Relaxed surfaces of Mg3BN3 (P63/mmc)

Miller indices refer to the conventional cell with roughly a = 3.5 Å, c = 16.0 Å. A slab's termination, or an adsorbate's site, needn't be the most stable one. Unless it was free, the lattice is the bulk crystal's, which may come from another functional.

A (11-20) slab (12 B, 36 Mg and 36 N atoms), relaxed in r2SCAN:
84
Lattice="6.1226 0 0 0 16.0067 0 0 0 23.1572" pbc="T T F"
Mg 1.903 2.047 7.213
N 2.046 3.995 7.166
Mg 0.076 4.343 7.24
N 0.135 6.436 7.229
B 6.098 7.768 7.175
Mg 4.224 10.05 7.213
N 4.081 11.998 7.166
Mg 6.051 12.346 7.24
N 5.992 14.439 7.229
B 0.029 15.772 7.175
N 0.17 1.084 7.253
Mg 2.132 5.955 7.27
N 5.958 9.087 7.253
Mg 3.995 13.959 7.27
Mg 5.212 1.935 8.771
Mg 0.915 9.939 8.771
B 3.059 0.106 8.868
N 3.125 1.443 8.863
Mg 3.112 3.835 8.91
N 5.127 3.995 8.888
N 3.129 6.772 8.89
B 3.068 8.11 8.868
N 3.002 9.446 8.863
Mg 3.015 11.839 8.91
N 1 11.999 8.888
N 2.998 14.775 8.89
Mg 5.118 6.068 8.996
Mg 1.009 14.071 8.996
Mg 2.025 6.034 10.6
Mg 4.102 14.037 10.6
B 6.121 0.126 10.687
N 0.037 1.464 10.693
Mg 2.127 1.955 10.72
Mg 0.027 3.808 10.666
N 2.073 3.995 10.669
N 0.044 6.791 10.691
B 0.006 8.129 10.687
N 6.09 9.467 10.693
Mg 4 9.959 10.72
Mg 6.1 11.811 10.666
N 4.054 11.998 10.669
N 6.083 14.794 10.691
N 3.105 1.203 12.413
N 5.134 3.999 12.435
Mg 3.089 4.186 12.438
Mg 5.188 6.039 12.384
N 3.099 6.53 12.411
B 3.059 7.868 12.417
N 3.022 9.207 12.413
N 0.993 12.003 12.435
Mg 3.038 12.189 12.438
Mg 0.939 14.042 12.384
N 3.028 14.534 12.411
B 3.068 15.871 12.417
Mg 5.087 1.96 12.504
Mg 1.04 9.963 12.504
Mg 2.057 1.926 14.108
Mg 4.07 9.929 14.108
N 0.067 1.222 14.214
N 2.066 3.999 14.216
Mg 0.051 4.159 14.194
N 0.064 6.551 14.241
B 6.12 7.888 14.236
N 6.06 9.226 14.214
N 4.061 12.002 14.216
Mg 6.076 12.162 14.194
N 6.063 14.555 14.241
B 0.007 15.891 14.236
Mg 2.151 6.059 14.333
Mg 3.976 14.062 14.333
Mg 5.193 2.039 15.834
Mg 0.934 10.042 15.834
B 3.036 0.225 15.929
N 3.196 1.558 15.875
Mg 3.138 3.651 15.864
N 5.107 3.999 15.938
Mg 4.965 5.947 15.891
N 3.231 6.91 15.851
B 3.091 8.229 15.929
N 2.931 9.561 15.875
Mg 2.99 11.654 15.864
N 1.02 12.002 15.938
Mg 1.162 13.95 15.891
N 2.896 14.913 15.851
